Relaxed structures: In0.125Ga0.875As/In0.1875Al0.3125Ga0.5As0.875Sb0.125 on In0.25Al0.75As(001)

Each layer is strained to the substrate's lattice, and an alloy is one quasirandom cell.

Bulk In0.125Ga0.875As, strained in its (001) plane (In0.125Ga0.875As), relaxed in r2SCAN+rVV10:
{"group": "C2", "cell": {"a": 11.542, "b": 11.542, "c": 11.295, "beta": 90.0}, "sites": [["As", "2a", 0, 0.2501, 0], ["As", "2a", 0, 0.7384, 0], ["As", "2b", 0, 0.2517, 0.5], ["As", "2b", 0, 0.75, 0.5], ["As", "4c", 0.001, 0.4991, 0.2522], ["As", "4c", 0.0056, 0.0056, 0.2572], ["As", "4c", 0.2441, 0.2452, 0.2594], ["As", "4c", 0.2446, 0.5058, 0.9925], ["As", "4c", 0.2493, 0.4992, 0.4978], ["As", "4c", 0.25, 0.2499, 0.75], ["Ga", "4c", 0.123, 0.3751, 0.8728], ["Ga", "4c", 0.1232, 0.3749, 0.3771], ["Ga", "4c", 0.1248, 0.6229, 0.6224], ["Ga", "4c", 0.1249, 0.127, 0.6232], ["Ga", "4c", 0.1251, 0.1273, 0.1279], ["Ga", "4c", 0.1252, 0.6227, 0.1266], ["Ga", "4c", 0.127, 0.875, 0.3771], ["In", "4c", 0.1269, 0.8754, 0.8731]]}

Bulk In0.1875Al0.3125Ga0.5As0.875Sb0.125, strained in its (001) plane (5 Al, 14 As, 8 Ga, 3 In and 2 Sb atoms), relaxed in r2SCAN+rVV10:
32
Lattice="8.1614 0 0 0 8.1614 0 0 0 11.6435" pbc="T T T"
Al 0.037 0.085 0.85
Al 4.05 4.094 0.777
Al 4.033 8.147 0.761
Ga 0.023 4.025 0.853
As 6.102 4.156 2.13
As 6.099 8.078 2.13
As 2.052 4.067 2.249
As 2.055 0.016 2.255
In 6.107 2.052 3.642
Ga 2.038 6.116 3.638
Ga 6.124 6.098 3.615
Ga 2.048 2.046 3.661
As 0.002 6.105 5.044
As 4.081 6.098 5.038
As 0.091 2.053 5.126
As 3.982 2.056 5.122
Ga 8.143 8.141 6.449
Al 4.125 8.154 6.408
Ga 0.05 4.096 6.516
Ga 4.039 4.079 6.495
As 6.112 0.029 7.795
As 6.112 4.059 7.802
Sb 2.064 0.005 8.018
As 2.063 4.064 8.003
In 6.025 6.123 9.363
In 6.121 2.047 9.462
Ga 2.128 6.02 9.457
Al 2.044 2.139 9.569
As 0.071 2.061 11.038
As 4.011 2.054 11.038
Sb 0.07 6.116 10.987
As 3.997 6.105 11.008

A superlattice of the two layers (8 Al, 46 As, 32 Ga, 8 In and 2 Sb atoms), relaxed in r2SCAN:
96
Lattice="8.1614 0 0 0 8.1614 0 0 0 34.4051" pbc="T T T"
Ga 0.033 4.133 0.662
Ga 4.043 4.134 0.692
In 0.032 8.123 0.67
Ga 4.029 8.108 0.703
As 6.126 4.186 2.017
As 2.032 4.116 2.142
As 6.026 8.058 2.099
As 2.115 8.14 2.231
In 6.106 2.061 3.53
Ga 2.052 2.063 3.56
Ga 2.048 6.108 3.604
Ga 6.104 6.104 3.552
As 0.082 2.042 5.023
As 3.994 2.052 5.044
As 4.087 6.107 4.987
As 8.147 6.121 4.97
Ga 0.009 4.091 6.391
Ga 4.067 4.091 6.392
Ga 4.066 8.15 6.395
Ga 0.009 8.152 6.393
As 6.118 0.004 7.787
As 2.051 4.092 7.781
As 6.106 4.078 7.763
As 2.038 8.151 7.804
Ga 2.054 2.057 9.178
Ga 6.104 2.057 9.176
Ga 2.052 6.107 9.175
Ga 6.102 6.106 9.172
As 8.158 2.13 10.532
As 0.007 6.035 10.515
As 4.081 2.039 10.61
As 4.065 6.122 10.59
Ga 0.014 4.093 11.998
Ga 4.068 4.092 12.001
Ga 4.065 8.149 12.01
In 0.013 8.155 12.015
As 2.044 4.069 13.435
As 6.121 4.164 13.367
As 2.135 0.014 13.521
As 6.022 8.073 13.459
Ga 2.062 6.104 14.847
Ga 2.066 2.058 14.906
In 6.102 2.063 14.911
Ga 6.102 6.096 14.882
As 0.024 6.126 16.24
As 4.058 6.099 16.291
As 0.099 2.037 16.379
As 3.985 2.051 16.432
Ga 0.051 4.126 17.69
Al 4.045 4.118 17.739
Al 0.035 8.118 17.708
Al 4.051 8.115 17.725
As 6.141 4.178 19.018
As 6.131 8.053 19.051
As 2.032 4.107 19.162
As 2.035 8.129 19.155
Ga 2.024 2.039 20.528
In 6.143 2.057 20.52
Ga 6.133 6.089 20.542
Ga 2.035 6.117 20.586
As 0.099 2.052 22.038
As 3.987 2.056 21.979
As 0 6.102 21.98
As 4.088 6.095 21.962
Al 4.127 0.005 23.306
Ga 0.052 4.09 23.439
Ga 4.041 4.064 23.398
Ga 8.144 8.144 23.366
As 6.109 0.033 24.704
As 6.109 4.053 24.719
Sb 2.068 0.008 24.929
As 2.067 4.057 24.92
In 6.034 6.126 26.277
In 6.125 2.042 26.377
Ga 2.13 6.019 26.373
Al 2.043 2.136 26.487
As 4.013 2.048 27.943
Sb 0.075 6.115 27.921
As 4.002 6.112 27.92
As 0.07 2.062 27.961
Al 4.059 4.089 29.312
Al 4.03 8.153 29.323
Al 0.042 0.094 29.425
Ga 0.017 4.018 29.436
As 6.075 4.144 30.705
As 6.093 8.089 30.694
As 2.064 0.036 30.832
As 2.084 4.054 30.793
In 6.068 2.042 32.237
Ga 2.053 6.105 32.166
Ga 6.093 6.108 32.17
Ga 2.087 2.067 32.259
As 0.007 6.037 33.517
As 4.055 6.124 33.615
As 0.088 2.139 33.658
As 3.986 2.037 33.8
